Relaxed surfaces of Ir (Fm-3m)

Miller indices refer to the conventional cell with roughly a = 3.8 Å. A slab's termination, or an adsorbate's site, needn't be the most stable one. Unless it was free, the lattice is the bulk crystal's, which may come from another functional.

A (111) slab with CO added as an adsorbate (CIr28O), relaxed in RPBE with the first 14 atoms held:
30
Lattice="-1.374 7.1393 0 -6.8698 2.3798 0 0 0 21.051" pbc="T T F"
Ir 0 0 5.967
Ir -4.122 2.38 5.967
Ir -1.374 2.38 5.967
Ir -5.496 4.76 5.967
Ir -2.748 4.76 5.967
Ir -6.87 7.139 5.967
Ir -4.122 7.139 5.967
Ir -2.748 1.587 8.169
Ir -6.87 3.966 8.169
Ir -4.122 3.966 8.169
Ir -1.374 3.966 8.169
Ir -5.496 6.346 8.169
Ir -2.748 6.346 8.169
Ir -6.87 8.726 8.169
Ir -1.357 0.79 10.386
Ir -5.507 3.16 10.386
Ir -2.748 3.173 10.384
Ir -6.87 5.553 10.376
Ir -4.123 5.552 10.376
Ir -1.38 5.569 10.386
Ir -5.495 7.932 10.376
Ir -4.099 2.375 12.572
Ir -1.382 2.401 12.572
Ir -2.763 4.742 12.571
Ir -5.494 4.778 12.571
Ir -6.854 7.128 12.571
Ir -4.139 7.131 12.571
Ir -1.374 7.139 12.833
C -1.375 7.139 14.682
O -1.375 7.138 15.843

A (111) slab with CO added as an adsorbate (CIr28O), relaxed in RPBE with the first 14 atoms held:
30
Lattice="-1.374 7.1393 0 -6.8698 2.3798 0 0 0 21.051" pbc="T T F"
Ir 0 0 5.967
Ir -4.122 2.38 5.967
Ir -1.374 2.38 5.967
Ir -5.496 4.76 5.967
Ir -2.748 4.76 5.967
Ir -6.87 7.139 5.967
Ir -4.122 7.139 5.967
Ir -2.748 1.587 8.169
Ir -6.87 3.966 8.169
Ir -4.122 3.966 8.169
Ir -1.374 3.966 8.169
Ir -5.496 6.346 8.169
Ir -2.748 6.346 8.169
Ir -6.87 8.726 8.169
Ir -1.374 0.793 10.371
Ir -5.5 3.174 10.372
Ir -2.746 3.169 10.372
Ir -6.87 5.547 10.375
Ir -4.118 5.557 10.372
Ir -1.379 5.556 10.375
Ir -5.49 7.936 10.375
Ir -4.16 2.397 12.57
Ir -1.373 2.411 12.645
Ir -2.742 4.719 12.57
Ir -5.462 4.785 12.57
Ir -6.869 7.14 12.582
Ir -4.148 7.124 12.645
Ir -8.217 9.504 12.644
C -1.375 0.794 14.037
O -1.375 0.795 15.236
